Relaxed structures from a DFT study of gaseous InF3(CO); name: carbonyltrifluoroindium

They can include metastable forms and fragments. An ion may have rearranged or come apart. Learned potentials proposed many of the starting structures.

The neutral form of InF3(CO) (1 C, 3 F, 1 In and 1 O atoms, singlet), relaxed in ωB97X-D3(BJ):
6
pbc="F F F"
In -0.582 -0.668 0.343
F -0.551 -1.738 -1.268
F -2.044 0.564 0.637
F 0.58 -1.135 1.817
C 0.957 1.095 -0.564
O 1.64 1.882 -0.966

The cation of InF3(CO) (1 C, 3 F, 1 In and 1 O atoms, charge +1, doublet), relaxed in ωB97X-D3(BJ):
6
pbc="F F F"
In 1.538 0.303 -0.392
F 0.834 0.224 -2.115
F 2.604 0.457 1.122
F -0.434 -0.111 0.609
C -1.817 -0.308 0.074
O -2.726 -0.565 0.703

The anion of InF3(CO) (1 C, 3 F, 1 In and 1 O atoms, charge -1, doublet), relaxed in ωB97X-D3(BJ):
6
pbc="F F F"
In -0.341 -0.374 0.172
F -0.723 -1.485 -1.45
F -2.089 0.318 0.854
F 0.416 -1.589 1.568
C 1.091 1.419 -0.075
O 1.646 1.71 -1.069

The neutral form of InF2(CO) (1 C, 2 F, 1 In and 1 O atoms, doublet), relaxed in ωB97X-D3(BJ):
5
pbc="F F F"
In 0.606 1.113 -0.824
F 0.009 -0.251 -2.108
F 1.983 0.504 0.441
C -1.038 -0.315 0.913
O -1.56 -1.051 1.578

The cation of InF2(CO) (1 C, 2 F, 1 In and 1 O atoms, charge +1, singlet), relaxed in ωB97X-D3(BJ):
5
pbc="F F F"
In 0.682 0.464 -0.681
F -0.241 0.174 -2.28
F 1.987 1.014 0.537
C -0.861 -0.585 0.857
O -1.568 -1.067 1.566

The anion of InF2(CO) (1 C, 2 F, 1 In and 1 O atoms, charge -1, singlet), relaxed in ωB97X-D3(BJ):
5
pbc="F F F"
In 0.667 1.708 -1.052
F -0.489 0.077 -1.641
F 1.329 0.82 0.713
C -1.013 -0.803 1.034
O -0.494 -1.802 0.947
